Relaxed surfaces of Nb2O4BrCl (Pmn21)

Miller indices refer to the conventional cell with roughly a = 3.7 Å, b = 19.4 Å, c = 3.9 Å. A slab's termination, or an adsorbate's site, needn't be the most stable one. Unless it was free, the lattice is the bulk crystal's, which may come from another functional.

A (010) slab (2 Br, 2 Cl, 4 Nb and 8 O atoms), relaxed in r2SCAN:
16
Lattice="3.6584 0 0 0 3.8926 0 0 0 31.4987" pbc="T T F"
Cl 0 3.867 7.39
O 1.829 1.916 9.112
Nb 1.829 0.132 9.282
O 0 3.81 10.076
O 1.829 0.087 11.369
Nb 0 3.754 12.152
O 0 1.969 12.31
Br 1.829 0.035 14.217
Br 0 1.981 17.282
O 1.829 0.023 19.189
Nb 1.829 1.808 19.347
O 0 2.033 20.13
O 1.829 1.863 21.422
Nb 0 2.078 22.217
O 0 3.862 22.386
Cl 1.829 1.921 24.109

A (010) slab (4 Br, 4 Cl, 8 Nb and 16 O atoms), relaxed in r2SCAN with the first 16 atoms held:
32
Lattice="3.6584 0 0 0 3.8926 0 0 0 50.9681" pbc="T T F"
Br 0 1.981 17.281
O 1.829 0.023 19.19
Nb 1.829 1.808 19.346
O 0 2.033 20.129
O 1.829 1.863 21.422
Nb 0 2.079 22.217
O 0 3.863 22.385
Cl 1.829 1.92 24.109
Cl 0 3.866 26.859
O 1.829 1.916 28.583
Nb 1.829 0.133 28.752
O 0 3.81 29.546
O 1.829 0.087 30.839
Nb 0 3.754 31.622
O 0 1.969 31.778
Br 1.829 0.035 33.687
Cl 0 3.867 7.39
O 1.829 1.916 9.112
Nb 1.829 0.132 9.282
O 0 3.81 10.076
O 1.829 0.087 11.369
Nb 0 3.754 12.152
O 0 1.969 12.31
Br 1.829 0.035 14.217
Br 0 1.981 36.751
O 1.829 0.023 38.658
Nb 1.829 1.808 38.816
O 0 2.033 39.599
O 1.829 1.863 40.892
Nb 0 2.078 41.686
O 0 3.862 41.856
Cl 1.829 1.921 43.578
